Relaxed point defects in Ag4ZnSi2S7 (Cc)

Each is one defect in a periodic cell, named by the atoms that it adds and removes. Nearby atoms may have rearranged, and its site needn't be the most stable one. Unless it was free, the lattice is the bulk crystal's, which may come from another functional.

One interstitial S atom (Ag24S43Si12Zn6, charge -1, atomic moments summing to 0.7 μB), loosely relaxed in r2SCAN:
85
Lattice="-0.7341 0 10.4294 8.5642 -9.8845 -0.0039 8.5642 9.8845 -0.0039" pbc="T T T"
Ag 8.467 4.115 0.021
S 11.08 -5.444 0.413
S 11.434 0.961 0.411
S 2.679 -2.326 0.559
Ag 12.103 -1.463 0.665
Ag 12.337 5.256 0.815
Ag 3.7 2.304 1.079
S 6.615 -7.637 1.441
S 8.492 -3.053 1.365
S 6.148 -0.963 1.394
S 6.592 5.436 1.486
S 10.35 3.974 1.713
Zn 7.166 -5.224 1.777
S 1.758 0.797 1.761
Zn 7.147 1.089 1.764
Zn 7.135 7.714 1.761
Si 10.121 -4.318 1.906
Si 10.813 1.975 2.124
Si 2.132 -1.205 2.227
S 11.287 -2.709 2.622
S 13.992 -0.874 2.625
S 5.314 -4.158 2.733
S 5.537 2.373 2.767
S 9.121 1.005 3.024
Si 5.57 -2.052 3.082
Si 14.382 1.159 3.053
S 9.007 7.754 3.154
S 9.023 -5.56 3.257
Si 5.9 4.432 3.279
Ag 9.27 -1.525 3.52
S 12.439 2.016 3.669
Ag 9.599 5.26 3.659
Ag 9.416 -8.08 3.82
S 3.69 -1.279 3.857
S 12.631 -4.846 3.995
Ag 13.163 -2.442 4.665
S 7.012 -1.835 4.659
Ag 4.375 1.114 4.694
Ag 12.797 4.352 4.677
S 7.097 -8.545 4.753
S 7.381 4.627 4.801
Ag 8.526 2.396 5.001
Ag 8.076 -4.124 5.124
Ag 8.249 9 5.232
S 11.173 -1.069 5.481
S 2.4 2.256 5.76
S 10.949 5.648 5.768
Ag 11.95 1.242 6.116
S 6.126 -5.504 6.42
Ag 11.962 -5.361 6.354
Ag 3.476 -2.027 6.419
S 6.106 1.166 6.616
S 6.275 7.666 6.563
Zn 6.823 -7.706 6.938
S 9.915 -4.003 6.869
Zn 6.725 -1.087 6.859
S 9.994 2.514 7.016
Zn 6.824 5.377 6.95
S 1.405 -0.792 7.08
Si 10.485 -2.013 7.168
Si 10.357 4.534 7.419
Si 1.788 1.232 7.453
S 8.855 -0.825 7.882
S 13.666 0.882 7.908
S 5.259 -2.448 8.096
S 5.112 4.236 8.12
Si 5.413 -4.601 8.211
Si 13.99 -1.204 8.232
Si 5.338 2.117 8.342
S 8.672 -7.713 8.357
S 8.669 5.404 8.406
Ag 8.864 -4.956 8.839
S 12.081 -2.135 8.774
S 12.029 4.514 8.875
S 3.412 1.322 9.026
Ag 8.989 7.947 9.024
Ag 9.01 1.619 9.113
S 6.594 -5.361 9.735
Ag 8.408 -2.093 9.808
Ag 3.805 -1.101 9.824
S 6.687 8.458 9.935
S 6.69 1.796 9.958
Ag 12.751 2.164 9.994
Ag 12.536 -4.426 10.227
Ag 7.766 -9.005 10.399

One interstitial Ag atom (Ag25S42Si12Zn6, charge +1), loosely relaxed in r2SCAN:
85
Lattice="-0.7341 0 10.4294 8.5642 -9.8845 -0.0039 8.5642 9.8845 -0.0039" pbc="T T T"
Ag 12.903 -3.686 0.076
S 2.794 -2.223 0.442
S 11.333 1.171 0.476
S 11.298 -5.528 0.561
Ag 3.852 2.072 0.747
Ag 12.288 5.323 0.827
Ag 12.18 -1.056 1.134
S 6.604 -7.712 1.378
S 6.588 -1.087 1.361
S 6.423 5.73 1.605
S 1.842 0.848 1.722
Zn 7.138 -5.453 1.769
S 10.275 -2.502 1.801
Zn 7.181 1.148 1.797
S 10.279 4.169 1.816
Zn 7.209 8.038 1.777
Si 2.229 -1.166 2.136
Si 10.737 2.167 2.207
Si 10.679 -4.506 2.273
S 5.398 -4.185 2.669
S 5.425 2.464 2.684
S 13.992 -0.828 2.814
Si 5.773 -2.118 3.044
S 9.069 1.205 3.146
Si 14.325 1.262 3.091
S 9.09 7.837 3.097
S 8.991 -5.401 3.202
Si 5.68 4.536 3.197
Ag 9.392 -7.938 3.675
S 3.877 -1.224 3.673
S 12.419 2.14 3.707
S 12.329 -4.526 3.825
Ag 9.387 -1.317 3.786
Ag 9.283 5.31 3.776
S 7.103 -8.336 4.72
Ag 4.47 -5.436 4.746
S 7.111 -1.921 4.685
Ag 4.42 1.084 4.679
Ag 12.957 -2.217 4.832
S 7.07 4.684 4.783
Ag 8.331 9.261 5.053
Ag 8.168 2.415 5.214
Ag 8.137 -4.189 5.302
S 2.416 2.22 5.633
S 10.978 5.566 5.611
S 10.951 -0.992 5.704
Ag 3.367 -2.015 6.069
Ag 11.979 1.303 6.102
Ag 11.787 -5.344 6.182
S 6.235 1.031 6.464
S 6.203 -5.466 6.591
S 14.762 -2.113 6.605
Zn 6.79 -1.226 6.911
Zn 6.8 5.524 6.948
Zn 6.843 -7.714 6.978
S 1.365 -0.793 6.973
S 9.965 2.539 6.966
S 9.925 -4.032 7.083
Si 1.82 1.21 7.345
Si 10.399 4.551 7.324
Si 10.353 -2.017 7.407
S 5.09 4.115 7.797
S 5.041 -2.387 7.909
S 13.656 0.988 7.934
Si 5.433 2.028 8.136
S 8.752 -7.698 8.322
Si 5.382 -4.462 8.276
S 8.633 -1.151 8.348
Si 13.951 -1.095 8.279
S 8.72 5.494 8.278
S 3.535 1.194 8.83
S 11.989 -1.811 8.93
Ag 9.082 1.288 8.901
S 12.04 4.542 8.876
Ag 9.011 8.011 8.991
Ag 8.986 -5.155 9.072
S 6.676 -4.696 9.948
S 6.72 1.814 9.864
S 6.706 8.466 9.929
Ag 4.092 -1.09 9.968
Ag 12.666 2.267 9.991
Ag 8.361 3.83 10.094
Ag 8 -9.141 10.279
Ag 5.432 4.126 10.267
Ag 7.805 -2.453 10.393

One interstitial Zn atom (Ag24S42Si12Zn7, charge +2), loosely relaxed in r2SCAN:
85
Lattice="-0.7341 0 10.4294 8.5642 -9.8845 -0.0039 8.5642 9.8845 -0.0039" pbc="T T T"
S 11.329 1.107 0.461
S 11.362 -5.528 0.568
S 2.675 -2.322 0.616
Ag 12.333 -1.192 0.863
Ag 12.438 5.175 0.854
Zn 3.505 2.326 1.32
S 6.616 -7.685 1.403
S 6.598 5.505 1.377
S 6.694 -1.136 1.527
Zn 7.135 -5.412 1.794
S 10.343 -2.445 1.771
S 1.8 0.864 1.823
Zn 7.126 1.173 1.751
S 10.351 4.153 1.812
Zn 7.165 7.771 1.782
Si 10.739 2.123 2.171
Si 10.733 -4.42 2.271
Si 2.224 -1.196 2.337
S 13.984 -0.893 2.717
S 5.335 2.443 2.705
S 5.415 -4.168 2.794
S 9.035 1.19 3.096
Si 14.319 1.188 3.069
Si 5.733 4.575 3.066
S 9.033 -5.322 3.184
Si 5.808 -2.098 3.186
S 9.045 7.89 3.234
S 12.416 -4.435 3.746
S 12.411 2.065 3.694
Ag 9.299 -7.828 3.771
Ag 9.355 -1.365 3.785
S 3.899 -1.147 3.783
Ag 9.352 5.306 3.767
S 7.077 -8.479 4.73
S 7.062 4.72 4.71
Ag 13.009 -2.09 4.807
S 7.093 -1.841 4.846
Ag 12.949 4.324 4.795
Ag 4.405 1.162 4.889
Ag 8.393 2.612 5.052
Ag 8.219 -4.092 5.289
Ag 8.155 9.049 5.361
S 2.371 2.413 5.648
S 10.948 -1.011 5.695
S 10.975 5.582 5.678
Ag 3.359 -2.013 6.144
Ag 11.917 1.301 6.107
Ag 11.982 -5.202 6.151
S 6.231 -5.451 6.542
S 14.794 -2.119 6.603
S 6.145 1.165 6.681
Zn 6.717 -7.714 6.927
S 9.926 2.541 7.009
Zn 6.843 5.511 6.95
S 9.97 -4.039 7.091
Zn 6.813 -1.073 7.066
S 1.495 -0.622 7.052
Si 10.385 -2.019 7.421
Si 1.759 1.442 7.37
Si 10.389 4.543 7.378
S 5.072 -2.409 7.929
S 13.595 0.945 7.953
S 5.121 4.331 7.95
Si 5.427 -4.495 8.245
S 8.594 -7.654 8.33
Si 13.971 -1.124 8.305
Si 5.408 2.25 8.332
S 8.724 5.487 8.348
S 8.718 -1.074 8.393
S 12.078 -2.023 8.929
S 12.089 4.507 8.873
Ag 8.959 7.984 8.87
Ag 9.013 -5.205 9.043
Ag 8.965 1.473 9.023
S 3.329 1.808 8.963
Ag 2.503 -0.253 9.855
S 6.695 -4.715 9.956
Ag 12.64 -4.311 9.989
S 6.678 1.949 9.999
Ag 12.664 2.217 10.04
S 6.738 8.525 9.969
Ag 8 -2.574 10.283
Ag 4.462 -2.182 10.327
Ag 7.873 -9.001 10.361
Ag 7.971 4.11 10.353

One interstitial Si atom (Ag24S42Si13Zn6, charge +4), loosely relaxed in r2SCAN:
85
Lattice="-0.7341 0 10.4294 8.5642 -9.8845 -0.0039 8.5642 9.8845 -0.0039" pbc="T T T"
S 11.393 -5.668 0.512
S 2.7 -2.247 0.453
S 11.153 1.019 0.528
Ag 3.927 -4.391 0.58
Ag 12.317 -1.247 0.877
Ag 3.922 1.952 1.088
Si 7.308 3.245 1.199
S 6.495 -1.32 1.255
S 15.093 2.134 1.285
S 6.531 5.244 1.275
Zn 7.162 -5.51 1.692
S 10.312 -2.535 1.705
Zn 15.892 -1.242 1.651
S 1.809 0.847 1.785
S 9.384 3.686 1.888
Si 10.696 -4.557 2.11
Si 2.165 -1.178 2.168
Si 10.582 1.827 2.326
S 5.32 -4.372 2.633
S 5.902 2.365 2.606
S 13.921 -0.822 2.726
Zn 7.869 -0.446 2.757
Si 5.652 -2.305 2.951
Si 14.238 1.272 3.033
S 9.012 -5.416 3.107
S 8.961 7.9 3.074
Si 5.698 4.485 3.154
S 3.827 -1.327 3.637
S 12.341 2.243 3.609
S 12.378 -4.559 3.666
S 9.257 0.948 3.697
Ag 9.346 -7.947 3.775
Ag 9.24 5.482 3.752
Ag 9.682 -2.135 4.048
S 7.034 -1.869 4.58
S 7.001 -8.322 4.671
Ag 4.549 -5.47 4.822
Ag 12.97 -2.266 4.769
S 7.024 4.765 4.755
Ag 4.112 0.635 5.144
Ag 8.155 -4.242 5.243
Ag 8.155 9.226 5.177
Ag 7.908 2.472 5.403
S 11.032 5.557 5.439
S 2.4 2.359 5.678
S 11.027 -1.018 5.755
Ag 11.952 1.35 6.006
Ag 11.87 -5.202 6.115
Ag 3.353 -2.086 6.129
S 14.767 -2.053 6.539
S 6.271 -5.459 6.567
S 6.107 1.114 6.65
S 1.432 -0.693 6.895
S 9.931 2.58 6.894
Zn 6.766 -7.741 6.978
Zn 6.82 -1.171 6.989
Zn 6.752 5.601 6.959
S 9.896 -4.02 7.066
Si 10.421 4.585 7.17
Si 10.381 -2.023 7.45
Si 1.777 1.316 7.373
S 5.074 -2.386 7.912
S 13.552 0.98 7.947
S 5.057 4.317 7.918
S 8.825 5.692 8.068
Si 13.919 -1.091 8.239
Si 5.439 -4.469 8.253
S 8.693 -1.031 8.348
Si 5.285 2.248 8.256
S 8.642 -7.752 8.364
S 12.068 4.49 8.747
S 12.047 -1.998 8.947
Ag 9.079 1.528 8.922
Ag 9.075 8.238 8.938
Ag 9.073 -5.267 9.043
S 3.432 1.376 8.962
Ag 12.424 -4.334 9.841
Ag 3.897 -1.011 9.823
S 6.722 8.332 9.829
S 6.729 -4.754 9.907
S 6.718 1.949 9.931
Ag 12.474 2.201 10.02
Ag 9.04 4.506 10.108
Ag 7.913 -2.545 10.221
Ag 7.852 -9.133 10.422

One interstitial Si atom (Ag24S42Si13Zn6, charge +3, atomic moments summing to 0.6 μB), loosely relaxed in r2SCAN:
85
Lattice="-0.7341 0 10.4294 8.5642 -9.8845 -0.0039 8.5642 9.8845 -0.0039" pbc="T T T"
S 2.868 -2.211 0.449
S 11.32 -5.538 0.471
S 11.266 1.05 0.497
Ag 3.877 -4.519 0.774
Ag 12.32 -1.237 0.871
Ag 3.719 2.023 0.974
S 6.559 -1.323 1.297
S 15.124 2.133 1.334
S 6.496 5.138 1.317
Si 7.236 3.019 1.408
Zn 7.106 -5.486 1.714
S 10.263 -2.458 1.713
Zn 7.357 8.409 1.656
S 1.714 0.804 1.774
S 10.455 4.179 1.82
Si 10.663 -4.494 2.131
Si 2.202 -1.202 2.142
Si 10.793 2.145 2.188
S 13.98 -0.892 2.694
Zn 8.12 -0.515 2.709
S 5.526 2.366 2.697
S 5.381 -4.331 2.795
Si 5.692 -2.255 2.993
S 9.044 7.758 3.039
S 8.992 -5.387 3.111
Si 14.306 1.2 3.052
S 8.926 1.52 3.101
Si 5.58 4.49 3.156
S 12.317 -4.425 3.686
S 3.851 -1.283 3.661
S 12.392 2.006 3.721
Ag 9.24 5.209 3.722
Ag 9.345 -7.931 3.762
Ag 9.707 -2.144 4.079
S 7.099 -1.75 4.594
S 7.056 -8.452 4.707
S 6.966 4.837 4.716
Ag 12.881 -2.05 4.813
Ag 12.885 4.27 4.825
Ag 4.234 0.789 5.028
Ag 8.291 9.123 5.073
Ag 8.113 -4.206 5.219
Ag 8.084 2.633 5.294
S 10.918 5.578 5.581
S 2.394 2.337 5.665
S 10.893 -0.846 5.768
Ag 11.906 -5.251 6.136
Ag 3.348 -2.047 6.116
Ag 11.986 1.449 6.206
S 6.192 -5.453 6.52
S 14.735 -2.068 6.525
S 6.188 1.195 6.599
Zn 6.781 -7.712 6.938
Zn 6.8 -1.102 6.941
S 1.392 -0.725 6.944
S 9.914 -3.983 6.971
S 9.895 2.567 6.995
Zn 6.769 5.583 6.959
Si 10.357 4.59 7.315
Si 10.351 -1.987 7.428
Si 1.767 1.29 7.36
S 5.087 -2.359 7.874
S 5.049 4.324 7.939
S 13.63 0.989 8.005
Si 5.395 -4.453 8.222
Si 13.938 -1.103 8.233
Si 5.289 2.243 8.222
S 8.649 -7.731 8.346
S 8.704 5.542 8.277
S 8.632 -1.127 8.384
S 12.048 4.552 8.814
Ag 9.031 -5.213 8.937
S 12.032 -1.978 8.906
Ag 9.03 1.324 8.934
S 3.428 1.36 8.91
Ag 9.128 8.075 8.982
Ag 4.035 -0.974 9.815
S 6.731 8.27 9.816
S 6.678 -4.832 9.877
Ag 12.497 -4.276 9.916
S 6.602 1.868 9.95
Ag 12.533 2.284 10.033
Ag 8.549 3.891 10.111
Ag 7.868 -2.673 10.225
Ag 7.875 -9.22 10.31

S in place of one Ag atom (Ag23S43Si12Zn6, charge +1), loosely relaxed in r2SCAN:
84
Lattice="-0.7341 0 10.4294 8.5642 -9.8845 -0.0039 8.5642 9.8845 -0.0039" pbc="T T T"
Ag 8.487 -2.414 0.034
S 2.811 -2.292 0.404
S 11.309 -5.501 0.463
S 11.314 1.03 0.551
Ag 3.976 2.202 0.722
Ag 12.291 -1.321 0.811
Ag 12.313 5.219 0.858
S 6.589 -1.086 1.368
S 15.069 2.184 1.428
S 6.603 5.441 1.434
S 1.867 0.913 1.571
Zn 7.073 7.764 1.699
Zn 7.1 -5.466 1.797
S 10.3 -2.502 1.814
Zn 7.169 1.187 1.751
S 10.305 4.099 1.842
Si 2.224 -1.237 2.064
Si 10.736 -4.504 2.198
Si 10.702 2.079 2.238
S 5.379 -4.161 2.729
S 13.928 -0.919 2.705
S 5.41 2.381 2.742
Si 5.738 -2.081 3.042
S 9.056 7.886 3.025
S 9.045 -5.461 3.121
Si 14.24 1.168 3.059
Si 5.749 4.475 3.097
S 9.012 1.171 3.171
S 3.826 -1.099 3.617
Ag 9.368 -7.995 3.654
S 12.391 -4.558 3.729
Ag 9.365 -1.348 3.794
S 12.356 2.011 3.793
Ag 9.287 5.321 3.758
S 7.032 -8.479 4.715
Ag 12.926 -2.23 4.735
S 7.036 -1.841 4.705
Ag 4.378 1.293 4.848
Ag 13.03 4.337 4.783
S 7.066 4.683 4.751
Ag 8.299 -4.006 5.053
Ag 8.356 9.179 5.106
Ag 8.167 2.429 5.222
S 10.98 5.517 5.608
S 10.943 -1.042 5.719
S 2.242 2.273 5.752
Ag 3.392 -2.066 5.972
Ag 11.955 -5.351 6.138
Ag 12.028 1.192 6.262
S 14.752 -2.133 6.502
S 6.286 -5.46 6.597
S 6.249 1.112 6.556
Zn 14.651 2.155 6.656
Zn 6.778 5.513 6.944
S 9.909 -4.117 6.97
Zn 6.832 -1.151 6.968
S 1.435 -0.834 7.011
S 9.979 2.487 6.97
Si 10.365 4.507 7.32
Si 10.349 -2.109 7.402
Si 1.995 1.114 7.459
S 5.061 -2.408 7.842
S 5.089 4.189 7.939
S 13.636 0.859 8.187
Si 5.386 -4.474 8.269
Si 13.937 -1.283 8.267
Si 5.508 2.122 8.272
S 8.705 5.442 8.275
S 8.679 -1.182 8.381
S 9.052 -7.804 8.731
S 12.041 4.541 8.849
S 12.019 -2.157 8.879
S 3.684 1.091 8.913
Ag 9.097 1.353 8.979
Ag 8.984 8.001 8.988
Ag 8.947 -4.896 9.086
S 6.632 8.031 9.837
Ag 4.17 -1.258 9.946
S 6.795 1.896 9.943
S 6.645 -4.708 9.965
Ag 4.136 5.41 10.029
S 8.512 -9.108 10.179
Ag 12.489 2.428 10.174
Ag 8.06 4.069 10.273

S in place of one Zn atom (Ag24S43Si12Zn5, charge +2), relaxed in r2SCAN:
84
Lattice="-0.7341 0 10.4294 8.5642 -9.8845 -0.0039 8.5642 9.8845 -0.0039" pbc="T T T"
Ag 8.7 -9.054 0.003
Ag 8.471 -2.44 0.035
S 2.963 -2.145 0.362
S 11.462 -5.666 0.486
S 11.158 1.064 0.576
Ag 12.347 -1.2 0.806
Ag 12.342 5.383 0.831
Ag 4.13 2.01 1.029
S 15.145 2.111 1.323
S 6.626 5.492 1.307
S 6.621 -1.181 1.432
Zn 7.107 7.797 1.637
Zn 7.182 -5.504 1.713
S 10.392 -2.538 1.719
S 1.979 0.845 1.733
S 10.326 4.2 1.769
Si 10.8 -4.548 2.119
Si 2.271 -1.202 2.092
S 7.666 1.819 2.064
Si 10.827 2.226 2.26
S 5.425 -4.338 2.717
S 13.954 -0.933 2.719
S 5.843 2.387 2.865
S 9.068 7.837 2.945
Si 5.782 -2.254 3.007
Si 14.346 1.145 3.033
S 9.107 -5.466 3.072
Si 5.907 4.613 3.075
S 9.121 1.427 3.514
Ag 9.358 -8.02 3.641
S 12.482 -4.615 3.659
S 3.817 -1.491 3.675
Ag 9.293 -1.44 3.657
S 12.46 2.093 3.727
Ag 9.51 5.437 3.742
S 7.081 -8.448 4.689
S 7.08 -1.977 4.692
S 7.221 4.878 4.709
Ag 12.971 -2.308 4.803
Ag 12.96 4.413 4.836
Ag 4.027 0.645 4.882
Ag 8.279 9.085 5.02
Ag 8.21 -4.226 5.135
S 10.91 -1.135 5.609
S 2.308 2.255 5.639
Ag 7.97 2.666 5.681
S 10.93 5.532 5.778
Ag 11.804 -5.26 6.01
Ag 11.846 1.175 6.048
Ag 3.336 -2.062 6.238
S 6.048 1.052 6.359
S 6.215 -5.463 6.589
S 14.801 -2.134 6.55
Zn 6.712 -7.741 6.942
Zn 6.795 -1.174 6.934
S 9.866 -4.106 7.041
S 1.302 -0.812 6.968
Zn 6.823 5.513 6.991
S 9.962 2.444 7.135
Si 10.343 -2.086 7.38
Si 1.717 1.213 7.351
Si 10.375 4.463 7.484
S 5.006 4.257 7.741
S 13.54 0.917 7.894
S 5.082 -2.372 8.001
Si 5.285 2.158 8.013
Si 13.949 -1.152 8.232
S 8.61 -7.772 8.313
Si 5.417 -4.469 8.295
S 8.664 -1.169 8.346
S 8.667 5.355 8.46
S 3.391 1.339 8.801
S 12.055 -2.073 8.872
S 12.096 4.466 8.935
Ag 9.06 7.878 8.995
Ag 9.077 -5.311 9.06
Ag 8.801 1.321 9.071
S 6.433 1.821 9.708
S 6.761 -4.74 9.929
Ag 4.085 5.465 9.889
S 6.744 8.525 9.872
Ag 12.537 2.069 10.02
Ag 4.241 -0.718 10.083
Ag 7.817 3.823 10.416

S in place of one Zn atom (Ag24S43Si12Zn5, charge +1, atomic moments summing to 0.8 μB), relaxed in r2SCAN:
84
Lattice="-0.7341 0 10.4294 8.5642 -9.8845 -0.0039 8.5642 9.8845 -0.0039" pbc="T T T"
Ag 8.481 -2.442 0.015
S 2.916 -2.184 0.367
S 11.473 -5.678 0.498
S 11.155 1.044 0.589
Ag 12.352 -1.211 0.816
Ag 12.341 5.365 0.839
Ag 4.145 1.977 1.018
S 15.142 2.108 1.324
S 6.621 5.495 1.306
S 6.59 -1.209 1.409
Zn 7.12 7.797 1.648
Zn 7.183 -5.505 1.713
S 10.389 -2.542 1.716
S 1.982 0.831 1.727
S 10.319 4.173 1.76
Si 10.797 -4.553 2.117
Si 2.256 -1.216 2.092
S 7.653 1.817 2.09
Si 10.812 2.213 2.269
S 5.424 -4.356 2.724
S 13.961 -0.935 2.726
S 5.832 2.397 2.885
Si 5.772 -2.263 3
Si 14.341 1.145 3.034
S 9.059 7.829 2.968
S 9.105 -5.459 3.076
Si 5.901 4.616 3.076
S 9.123 1.392 3.523
Ag 9.353 -8.023 3.629
S 12.479 -4.604 3.662
S 3.809 -1.498 3.674
Ag 9.301 -1.477 3.681
S 12.458 2.085 3.73
Ag 9.514 5.408 3.732
S 7.077 -8.436 4.687
S 7.062 -1.974 4.69
S 7.22 4.899 4.702
Ag 12.97 -2.3 4.812
Ag 12.966 4.406 4.831
Ag 4.04 0.644 4.875
Ag 8.287 9.116 5.026
Ag 8.221 -4.206 5.142
S 10.92 -1.108 5.62
S 2.311 2.256 5.625
Ag 7.979 2.683 5.665
S 10.943 5.527 5.766
Ag 11.81 -5.272 6.005
Ag 11.856 1.206 6.066
Ag 3.355 -2.073 6.245
S 6.054 1.056 6.366
S 6.219 -5.464 6.591
S 14.8 -2.123 6.558
Zn 6.727 -7.74 6.946
Zn 6.795 -1.175 6.932
S 9.884 -4.094 7.04
S 1.321 -0.806 6.957
Zn 6.831 5.52 6.982
S 9.958 2.455 7.139
Si 1.721 1.219 7.339
Si 10.343 -2.079 7.376
Si 10.378 4.477 7.473
S 5.016 4.258 7.731
S 13.549 0.926 7.907
S 5.089 -2.376 8.011
Si 5.298 2.158 8.029
Si 13.94 -1.147 8.238
S 8.618 -7.764 8.311
Si 5.422 -4.473 8.298
S 8.665 -1.156 8.342
S 8.677 5.385 8.432
S 3.393 1.345 8.793
S 12.054 -2.075 8.877
S 12.096 4.471 8.933
Ag 9.034 7.921 8.981
Ag 9.101 -5.294 9.067
Ag 8.807 1.352 9.08
S 6.438 1.821 9.722
S 6.768 -4.758 9.926
Ag 4.088 5.437 9.869
S 6.729 8.526 9.88
Ag 12.515 2.082 10.03
Ag 4.176 -0.741 10.082
Ag 7.977 -9.061 10.418
Ag 7.801 3.883 10.363

S in place of one Si atom (Ag24S43Si11Zn6, charge +2), loosely relaxed in r2SCAN:
84
Lattice="-0.7341 0 10.4294 8.5642 -9.8845 -0.0039 8.5642 9.8845 -0.0039" pbc="T T T"
S 2.782 -2.204 0.435
S 11.295 -5.53 0.497
S 11.384 1.052 0.507
Ag 12.312 -1.291 0.819
Ag 3.888 2.159 0.808
Ag 12.31 5.389 0.854
S 6.59 -7.71 1.344
S 6.574 5.459 1.393
S 6.698 -1.122 1.455
Zn 7.124 -5.428 1.737
S 1.834 0.842 1.691
Zn 7.162 7.726 1.717
S 10.352 -2.49 1.82
Zn 7.205 1.19 1.771
S 10.386 4.118 1.852
Si 10.733 -4.508 2.225
Si 2.204 -1.173 2.154
Si 10.778 2.089 2.208
S 5.406 -4.176 2.722
S 13.975 -0.926 2.671
S 5.428 2.381 2.785
Si 14.311 1.157 3.011
S 9.021 -5.398 3.149
Si 5.763 -2.093 3.102
Si 5.761 4.479 3.091
S 9.075 7.784 3.087
S 9.093 1.181 3.165
Ag 9.239 -7.971 3.54
Ag 9.286 -1.372 3.748
S 3.868 -1.153 3.692
S 12.449 2.068 3.706
S 12.402 -4.565 3.755
Ag 9.365 5.226 3.803
S 7.07 -8.532 4.678
Ag 4.415 -5.466 4.749
Ag 12.975 -2.204 4.713
S 7.078 4.754 4.74
S 7.048 -1.885 4.787
Ag 4.409 1.238 4.936
Ag 7.988 8.874 5.142
Ag 8.26 -4.08 5.186
Ag 8.181 2.492 5.16
S 2.14 2.177 5.566
S 10.936 -1.099 5.653
S 10.982 5.595 5.684
Ag 3.331 -1.957 6.109
Ag 11.873 1.219 6.067
Ag 3.399 4.337 6.113
S 6.2 -5.427 6.547
S 14.729 -2.219 6.581
S 6.264 1.143 6.665
Zn 6.586 -7.714 6.803
S 1.26 -0.719 6.887
S 10.01 -4.147 6.996
Zn 6.805 -1.119 7.013
S 9.937 2.531 6.975
Zn 6.747 5.395 6.996
S 1.655 1.242 7.303
Si 10.395 -2.123 7.385
Si 10.385 4.534 7.374
S 5.046 -2.379 7.92
S 13.558 0.912 7.915
S 5.044 4.144 8
S 8.537 -7.751 8.173
Si 5.379 -4.459 8.26
Si 13.946 -1.166 8.265
S 8.704 5.491 8.308
S 8.726 -1.203 8.367
Si 5.545 2.091 8.453
S 12.073 -2.106 8.894
S 12.052 4.531 8.898
Ag 9.031 7.992 8.924
Ag 8.989 -5.237 8.968
Ag 9.13 1.303 8.969
S 3.866 1.05 9.205
S 6.705 -4.726 9.914
S 6.723 8.492 9.908
S 6.964 1.999 10.041
Ag 12.624 2.244 9.974
Ag 4.062 5.463 10.012
Ag 4.236 -1.265 10.107
Ag 7.911 -9.053 10.305
Ag 7.917 -2.535 10.388
Ag 8.087 4.217 10.361

S in place of one Si atom (Ag24S43Si11Zn6, charge +1, atomic moments summing to 0.8 μB), relaxed in r2SCAN:
84
Lattice="-0.7341 0 10.4294 8.5642 -9.8845 -0.0039 8.5642 9.8845 -0.0039" pbc="T T T"
S 2.789 -2.213 0.441
S 11.298 -5.553 0.488
S 11.378 1.048 0.518
Ag 12.301 -1.307 0.819
Ag 12.322 5.368 0.84
Ag 3.894 2.129 0.857
S 6.587 -7.71 1.343
S 6.576 5.457 1.4
S 6.693 -1.122 1.452
Zn 7.121 -5.428 1.734
S 1.819 0.84 1.691
Zn 7.161 7.727 1.721
S 10.335 -2.497 1.816
Zn 7.21 1.185 1.766
S 10.389 4.121 1.855
Si 2.205 -1.17 2.149
Si 10.728 -4.512 2.199
Si 10.761 2.091 2.209
S 5.41 -4.172 2.713
S 13.972 -0.923 2.668
S 5.448 2.374 2.806
Si 14.302 1.162 3.008
S 9.016 -5.398 3.136
Si 5.764 -2.094 3.097
Si 5.755 4.477 3.095
S 9.074 7.791 3.085
S 9.084 1.185 3.178
Ag 9.249 -7.948 3.547
S 12.39 -4.578 3.746
S 3.867 -1.149 3.69
S 12.439 2.064 3.707
Ag 9.314 -1.367 3.775
Ag 9.352 5.243 3.796
S 7.062 -8.515 4.668
Ag 12.974 -2.222 4.703
Ag 12.963 4.409 4.723
S 7.072 4.763 4.743
S 7.052 -1.884 4.777
Ag 4.422 1.255 4.958
Ag 7.959 8.887 5.127
Ag 8.255 -4.085 5.186
Ag 8.181 2.507 5.175
S 2.146 2.158 5.589
S 10.959 -1.097 5.67
S 10.978 5.603 5.68
Ag 3.326 -1.954 6.106
Ag 11.885 1.228 6.068
Ag 3.4 4.342 6.124
S 6.19 -5.423 6.534
S 14.72 -2.216 6.583
S 6.286 1.144 6.672
Zn 6.577 -7.713 6.801
S 1.237 -0.733 6.864
S 10.001 -4.158 6.996
Zn 6.811 -1.122 7.003
S 9.952 2.544 6.974
Zn 6.753 5.401 6.999
S 1.646 1.218 7.324
Si 10.395 -2.135 7.381
Si 10.384 4.547 7.372
S 5.046 -2.374 7.914
S 13.554 0.909 7.929
S 5.065 4.145 7.999
S 8.511 -7.742 8.163
Si 5.38 -4.455 8.247
Si 13.938 -1.169 8.269
S 8.708 5.511 8.308
S 8.726 -1.209 8.359
Si 5.568 2.092 8.463
S 12.071 -2.12 8.896
S 12.055 4.537 8.889
Ag 9.045 8.021 8.939
Ag 8.981 -5.245 8.978
Ag 9.15 1.302 8.954
S 3.892 1.072 9.213
S 6.699 -4.729 9.904
S 6.72 8.484 9.909
S 6.99 1.996 10.046
Ag 12.614 2.253 9.984
Ag 4.065 5.45 10.022
Ag 4.232 -1.256 10.097
Ag 7.922 -9.06 10.281
Ag 7.91 -2.538 10.38
Ag 8.098 4.22 10.355
